Relaxed structures: WSeTe on MoTeS

In the stack, the two sheets are strained by up to about 3% to share a cell.

The stack (Mo7S7Se7Te14W7), relaxed in r2SCAN+rVV10:
42
Lattice="8.9612 0 0 -4.4806 7.7607 0 0 0 24.4234" pbc="T T F"
Te 3.84 0.739 7.012
Te 0.64 1.848 7.012
Te 6.401 2.957 7.012
Te 3.2 4.065 7.012
Te 0 5.174 7.011
Te -3.201 6.283 7.012
Te 2.561 7.391 7.012
Mo 0 0 8.891
Mo 5.76 1.108 8.888
Mo 2.561 2.218 8.889
Mo -0.64 3.325 8.889
Mo 5.122 4.435 8.889
Mo 1.92 5.544 8.889
Mo -1.281 6.653 8.889
S 0.644 1.848 10.346
S 3.201 4.068 10.347
S -0.002 5.172 10.339
S 2.557 7.393 10.35
S 3.841 0.74 10.352
S 6.401 2.953 10.351
S -3.2 6.281 10.351
Te 5.432 0.91 13.934
Te -0.335 2.019 13.939
Te 2.87 3.122 13.938
Te 6.07 4.236 13.936
Te 0.312 5.345 13.944
Te 3.512 6.45 13.936
Te -2.249 7.563 13.935
W 0.31 0.17 15.809
W 3.511 1.278 15.81
W 6.71 2.388 15.811
W 0.95 3.495 15.811
W 4.15 4.604 15.81
W -1.611 5.714 15.811
W 1.592 6.823 15.811
Se 5.431 0.909 17.437
Se -0.33 2.018 17.437
Se 2.87 3.126 17.436
Se 6.071 4.236 17.436
Se 0.31 5.344 17.437
Se 3.511 6.453 17.437
Se -2.25 7.561 17.436
